Relaxed surfaces of Nb3Mn3Si2Zn (P-6)

Miller indices refer to the conventional cell with roughly a = 6.6 Å, c = 3.6 Å. A slab's termination, or an adsorbate's site, needn't be the most stable one. Unless it was free, the lattice is the bulk crystal's, which may come from another functional.

A (11-21) slab (15 Mn, 15 Nb, 10 Si and 5 Zn atoms, net moment 38.5 μB), relaxed in r2SCAN with the first 14 atoms held:
45
Lattice="7.4928 0 0 -1.2089 7.3947 0 0 0 25.6672" pbc="T T F"
Nb 5.964 1.777 10.829
Zn 6.284 4.456 11.021
Si 3.383 6.92 11.021
Mn 0.963 1.143 12.228
Si 2.538 2.986 12.23
Nb 5.384 6.402 12.668
Mn 4.831 3.48 12.84
Mn 2.664 5.33 12.832
Nb 3.758 0.779 13.193
Nb 0.163 3.768 13.248
Si 6.284 1.517 13.44
Zn 0.483 6.446 13.44
Mn 2.655 3.134 14.647
Si 4.229 4.977 14.649
Si 5.471 6.465 7.237
Mn 3.933 4.608 7.455
Mn 6.881 1.408 7.967
Mn 0.276 6.977 7.969
Nb 2.006 2.395 8.081
Nb 6.624 4.3 8.42
Si 1.658 4.962 8.44
Zn 4.664 2.446 8.473
Nb 3.132 7.151 8.475
Mn 5.497 6.478 9.725
Si 0.791 0.906 9.893
Mn 3.13 1.489 10.347
Mn 0.98 3.323 10.349
Nb 3.676 4.414 10.261
Nb 0.892 6.161 10.756
Nb 0.766 0.955 15.109
Mn 6.529 5.499 15.303
Mn 4.401 7.328 15.341
Nb 5.44 2.77 15.601
Nb 1.854 5.749 15.629
Zn 3.372 1.035 15.797
Si 0.472 3.496 15.775
Mn 4.317 5.051 17.123
Si 5.944 6.873 17.274
Nb 2.453 3.014 17.37
Mn -0.192 1.911 17.649
Mn 1.995 0.068 17.69
Nb 4.748 0.301 17.883
Nb -0.243 4.684 17.896
Zn 5.093 2.985 18.345
Si 2.187 5.472 18.321

A (10-10) slab (6 Mn, 6 Nb, 4 Si and 2 Zn atoms, net moment 15.8 μB), relaxed in r2SCAN with the first 8 atoms held:
18
Lattice="3.5603 0 0 0 6.593 0 0 0 25.7237" pbc="T T F"
Si 0 0 10.721
Nb 1.78 1.91 11.134
Nb 1.78 5.281 12.168
Zn 0 3.296 12.624
Mn 0 0.817 13.1
Si 1.78 0 14.527
Mn 0 4.948 14.533
Nb 1.78 2.699 14.57
Mn 0 4.589 7.368
Mn 0 1.59 8.746
Si 1.78 3.303 8.677
Nb 1.78 5.986 8.97
Mn 0 4.105 10.214
Mn 0 0.821 15.979
Si 0 3.327 16.469
Nb 1.78 5.195 16.754
Nb 1.78 1.711 17.527
Zn 0 6.348 18.442

A (20-21) slab (15 Mn, 15 Nb, 10 Si and 5 Zn atoms, net moment 37.3 μB), relaxed in r2SCAN with the first 16 atoms held:
45
Lattice="6.593 0 0 3.2965 9.127 0 0 0 25.1846" pbc="T T F"
Mn 5.765 1.888 10.722
Si 6.593 4.166 10.726
Mn 5.776 6.448 10.726
Nb 3.894 4.139 10.76
Si 3.296 1.587 11.097
Nb 7.905 8.42 11.113
Mn 8.238 5.551 11.844
Nb 1.387 2.718 12.533
Zn 6.593 0.396 12.582
Mn 5.765 4.666 12.949
Mn 2.479 0.099 12.953
Nb 3.894 6.917 12.987
Si 6.593 6.944 12.953
Nb 4.609 2.07 13.34
Si 3.296 4.365 13.325
Mn 8.238 8.329 14.072
Mn 5.023 9.112 7.545
Zn 3.311 3.979 8.02
Nb 4.755 6.318 8.329
Si 6.528 1.389 8.359
Mn 5.827 3.726 8.412
Mn 9.198 8.165 8.465
Nb 3.947 1.318 8.671
Si 6.764 7.877 8.742
Nb 7.947 5.609 9.036
Mn 1.665 2.728 9.482
Nb 4.73 9.073 10.297
Zn 3.293 6.767 10.435
Nb 7.969 5.492 14.745
Zn 6.584 3.152 14.782
Nb 0.618 0.566 15.18
Si 3.309 0.603 15.197
Mn 2.488 2.903 15.227
Mn 5.79 7.426 15.218
Si 3.305 7.129 15.481
Nb 4.624 4.824 15.561
Mn 4.986 1.948 16.393
Nb 8.077 8.276 16.905
Zn 6.633 5.907 17.156
Nb 7.349 3.291 17.28
Mn 2.475 1.122 17.44
Mn 2.569 5.688 17.396
Si 3.413 3.411 17.509
Nb 4.703 7.791 17.51
Si 6.601 0.811 17.844

A (11-20) slab (12 Mn, 12 Nb, 8 Si and 4 Zn atoms, net moment 32.9 μB), relaxed in r2SCAN with the first 13 atoms held:
36
Lattice="3.5603 0 0 0 11.4194 0 0 0 27.1421" pbc="T T F"
Si 1.78 0 11.514
Zn 0 3.806 11.514
Si 0 7.613 11.514
Nb 1.78 5.753 12.112
Nb 1.78 9.06 12.826
Nb 1.78 2.316 12.901
Mn 0 0.006 13.159
Mn 0 4.282 13.993
Mn 0 7.131 13.983
Si 0 1.903 14.811
Si 1.78 5.71 14.811
Zn 0 9.516 14.811
Nb 1.78 0.043 15.408
Mn 0 7.147 7.447
Mn 0 4.142 7.478
Zn 0 9.6 8.12
Si 0 1.814 8.24
Si 1.78 5.646 8.154
Nb 1.78 0.084 8.933
Nb 1.78 3.318 9.511
Nb 1.78 8.015 9.559
Mn 0 5.706 9.864
Mn 0 1.405 10.719
Mn 0 10.004 10.668
Nb 1.78 3.348 16.126
Nb 1.78 8.029 16.145
Mn 0 5.715 16.496
Mn 0 1.403 17.337
Mn 0 9.972 17.255
Si 0 7.663 18.105
Si 1.78 11.323 18.058
Zn 0 3.804 18.228
Nb 1.78 5.785 18.355
Nb 1.78 2.152 19.281
Nb 1.78 9.061 19.276
Mn 0 11.309 19.773

A (10-11) slab (12 Mn, 12 Nb, 8 Si and 4 Zn atoms, net moment 33.2 μB), relaxed in r2SCAN with the first 14 atoms held:
36
Lattice="6.593 0 0 3.2965 6.7287 0 0 0 26.5759" pbc="T T F"
Mn 5.765 0.678 11.16
Si 3.296 0.269 11.415
Nb 3.894 2.789 11.941
Si 6.593 2.826 11.918
Zn 3.296 5.383 12.422
Mn 5.776 4.979 12.674
Nb 1.387 0.861 13.144
Mn 8.238 3.762 13.432
Nb 7.905 6.711 13.691
Mn 5.765 2.561 14.181
Si 3.296 2.153 14.436
Si 6.593 4.709 14.939
Nb 3.894 4.673 14.962
Zn 6.593 0.538 15.443
Mn 1.766 0.174 7.468
Nb 7.952 2.954 7.904
Mn 9.038 5.529 8.235
Si 6.588 5.098 8.331
Si 6.471 1.032 8.753
Nb 3.872 0.88 9.011
Zn 3.389 3.519 9.39
Mn 5.795 3.165 9.667
Nb 4.685 5.753 10.108
Mn 1.63 1.879 10.339
Nb 7.901 4.834 10.687
Mn 2.48 0.133 15.788
Nb 1.402 2.754 16.154
Mn 8.282 5.602 16.464
Nb 4.604 1.825 16.654
Mn 5.859 4.419 17.261
Si 3.441 4.018 17.533
Nb 4.037 6.533 17.831
Si 6.727 6.633 18.1
Mn 2.374 2.022 18.571
Zn 6.426 2.281 18.568
Nb 7.928 4.5 18.876

A (21-31) slab (18 Mn, 18 Nb, 12 Si and 6 Zn atoms, net moment 47.8 μB), relaxed in r2SCAN with the first 20 atoms held:
54
Lattice="7.4928 0 0 -0.4828 9.6921 0 0 0 25.1422" pbc="T T F"
Nb -0.163 4.859 10.37
Nb 0.834 0 11.081
Nb 3.801 1.904 11.189
Zn 1.209 2.676 11.188
Si 3.264 6.328 11.495
Mn 3.146 8.749 11.501
Si 5.801 0.289 11.803
Mn 4.829 4.536 11.955
Mn 0.97 6.966 11.953
Nb 5.639 7.39 12.216
Nb 6.635 2.531 12.926
Nb 2.109 4.435 13.034
Zn 7.01 5.207 13.033
Mn 1.937 1.589 13.346
Si 1.572 8.86 13.341
Si 4.109 2.82 13.648
Mn 3.137 7.067 13.8
Mn 6.772 9.498 13.798
Nb 4.43 0.23 14.061
Nb 4.944 5.062 14.772
Zn 3.903 7.662 7.417
Nb 3.747 4.932 7.603
Si 6.629 1.208 7.722
Mn 6.513 3.622 7.731
Nb 6.367 6.269 7.792
Si 1.172 4.871 7.98
Mn 4.31 2.01 8.23
Mn 0.171 9.093 8.228
Nb 1.442 2.313 8.608
Zn 2.938 0.055 9.112
Nb 1.977 7.053 9.268
Nb 5.063 9.096 9.409
Si 5.009 3.86 9.652
Mn 4.793 6.298 9.68
Si 7.013 7.446 10.006
Mn 6.527 2.009 10.088
Mn 2.665 4.409 10.057
Nb 0.401 6.979 14.823
Zn 5.297 7.72 14.843
Si 0.292 1.738 15.147
Mn 0.175 4.17 15.225
Si 2.368 5.345 15.377
Mn 5.489 2.424 15.806
Nb 2.686 2.816 15.795
Mn 1.394 9.67 15.758
Nb 3.151 7.536 16.477
Nb 6.203 9.471 16.53
Zn 4.073 0.605 16.83
Mn 6.015 6.673 17.04
Si 6.291 4.252 17.27
Mn 3.854 4.77 17.4
Si 0.681 7.931 17.363
Mn 0.475 2.345 17.51
Nb 1.123 5.417 17.551

A (12-31) slab (18 Mn, 18 Nb, 12 Si and 6 Zn atoms, net moment 47.8 μB), relaxed in r2SCAN with the first 23 atoms held:
54
Lattice="7.4928 0 0 0.4828 9.6921 0 0 0 25.5474" pbc="T T F"
Nb 0.792 2.585 10.655
Nb 5.45 4.432 10.721
Si 0.483 5.207 10.775
Mn 5.565 1.588 11.081
Si 5.921 8.86 11.083
Zn 3.383 2.82 11.391
Mn 4.347 7.075 11.541
Mn 0.721 9.49 11.55
Nb 3.063 0.179 11.873
Nb 2.483 5.117 12.5
Nb 7.141 6.963 12.566
Si 2.174 7.739 12.621
Si 7.13 1.699 12.929
Mn 7.257 4.12 12.926
Zn 5.075 5.352 13.236
Mn 1.93 2.33 13.396
Mn 6.038 9.606 13.386
Nb 4.755 2.71 13.719
Nb 4.175 7.648 14.346
Nb 1.34 9.494 14.412
Si 3.383 0.578 14.466
Si 1.329 4.231 14.774
Mn 1.455 6.651 14.772
Si 2.637 3.792 7.195
Mn 2.614 6.226 7.405
Zn 0.482 7.588 7.696
Mn 1.043 2.111 7.912
Mn 4.908 4.505 7.859
Nb 0.296 4.807 8.263
Si 6.274 2.691 8.815
Nb 3.753 2.016 8.911
Nb 6.575 0.136 8.99
Mn 4.42 8.771 9.13
Si 4.174 6.318 9.276
Zn 1.725 0.233 9.415
Mn 2.614 4.465 9.642
Mn 6.498 6.939 9.621
Nb 1.853 7.317 10.064
Zn 6.76 7.861 15.012
Mn 7.243 2.408 15.241
Mn 3.645 4.911 15.297
Nb 6.464 5.22 15.502
Nb 5.423 0.449 16.1
Nb 2.53 2.354 16.216
Si 5.057 3.046 16.288
Mn 3.257 9.247 16.676
Si 2.995 6.828 16.754
Mn 5.342 7.387 17.046
Zn 0.493 0.646 17.054
Mn 1.481 4.973 17.127
Nb 0.602 7.714 17.23
Nb 7.287 3.154 17.635
Nb 4.303 4.865 17.857
Si 6.769 5.678 18.177
